Relaxed crystal structures

Li2CuAl2 (R-3m), relaxed in r2SCAN:
{"group": "R-3m", "cell": {"a": 4.202, "c": 13.436}, "sites": [["Li", "6c", 0, 0, 0.1917], ["Cu", "3a", 0, 0, 0], ["Al", "6c", 0, 0, 0.3905]]}

Na2CuAl2 (R-3m), relaxed in r2SCAN:
{"group": "R-3m", "cell": {"a": 4.199, "c": 25.021}, "sites": [["Na", "6c", 0, 0, 0.2271], ["Cu", "3a", 0, 0, 0], ["Al", "6c", 0, 0, 0.3549]]}

Li2Mg3 (R-3m), relaxed in r2SCAN:
{"group": "R-3m", "cell": {"a": 4.943, "c": 15.076}, "sites": [["Li", "6c", 0, 0, 0.1991], ["Mg", "6c", 0, 0, 0.3983], ["Mg", "3a", 0, 0, 0]]}

Li2CuZn2 (R-3m), relaxed in r2SCAN:
{"group": "R-3m", "cell": {"a": 4.183, "c": 13.052}, "sites": [["Li", "6c", 0, 0, 0.1981], ["Cu", "3a", 0, 0, 0], ["Zn", "6c", 0, 0, 0.3935]]}

Li2CuGe2 (R-3m), relaxed in r2SCAN:
{"group": "R-3m", "cell": {"a": 4.221, "c": 13.959}, "sites": [["Li", "6c", 0, 0, 0.2008], ["Cu", "3a", 0, 0, 0], ["Ge", "6c", 0, 0, 0.4055]]}

Li2Mg2Cu (R-3m), relaxed in LDA:
{"group": "R-3m", "cell": {"a": 4.454, "c": 14.089}, "sites": [["Li", "6c", 0, 0, 0.185], ["Mg", "6c", 0, 0, 0.3889], ["Cu", "3a", 0, 0, 0]]}
